Relaxed point defects in Nb2Se (C2/m)

Each is one defect in a periodic cell, named by the atoms that it adds and removes. Nearby atoms may have rearranged, and its site needn't be the most stable one. Unless it was free, the lattice is the bulk crystal's, which may come from another functional.

One interstitial He atom (HeNb36Se18), relaxed in r2SCAN with the lattice free:
55
Lattice="0 10.3001 0 9.5748 -5.1501 0.0113 12.7853 -15.4502 -11.1258" pbc="T T T"
Nb 18.681 -17.18 -10.968
Nb 18.681 -13.747 -10.968
Nb 18.68 -10.313 -10.971
Nb 20.877 -18.895 -10.564
Nb 20.877 -15.464 -10.56
Nb 20.877 -12.032 -10.564
Nb 13.507 -12.029 -9.552
Nb 13.507 -8.598 -9.552
Nb 13.506 -5.163 -9.551
Nb 15.925 -13.747 -9.053
Nb 15.924 -10.313 -9.055
Nb 15.925 -6.88 -9.053
Se 10.777 -5.163 -8.652
Nb 18.243 -15.464 -8.606
Se 10.781 -12.031 -8.638
Nb 18.24 -12.031 -8.61
Se 10.781 -8.596 -8.638
Nb 18.24 -8.596 -8.61
Se 13.621 -10.314 -7.458
Se 13.622 -6.881 -7.461
Se 13.62 -3.447 -7.459
Nb 15.526 -12.03 -6.778
Nb 15.527 -8.598 -6.778
Nb 15.527 -5.163 -6.777
Se 8.01 -8.597 -6.719
Se 8.01 -5.164 -6.721
Se 8.011 -1.73 -6.719
He 11.179 -5.355 -5.56
Se 14.348 -8.597 -4.401
Se 14.349 -5.164 -4.399
Se 14.348 -1.73 -4.401
Nb 6.831 -5.163 -4.343
Nb 6.832 -1.73 -4.342
Nb 6.831 1.703 -4.342
Se 8.736 -6.881 -3.659
Se 8.738 -3.447 -3.661
Se 8.738 -0.014 -3.662
Se 11.581 -5.163 -2.468
Nb 4.119 -1.731 -2.51
Se 11.577 -1.731 -2.482
Nb 4.118 1.704 -2.511
Se 11.577 1.704 -2.482
Nb 4.116 5.137 -2.514
Nb 6.434 -3.447 -2.067
Nb 6.434 -0.013 -2.065
Nb 6.433 3.42 -2.067
Nb 8.852 -5.163 -1.569
Nb 8.852 -1.729 -1.568
Nb 8.851 1.702 -1.568
Nb 1.482 1.705 -0.556
Nb 1.482 5.137 -0.56
Nb 1.482 8.568 -0.556
Nb 3.677 3.42 -0.152
Nb 3.677 6.853 -0.152
Nb 3.678 -0.013 -0.149
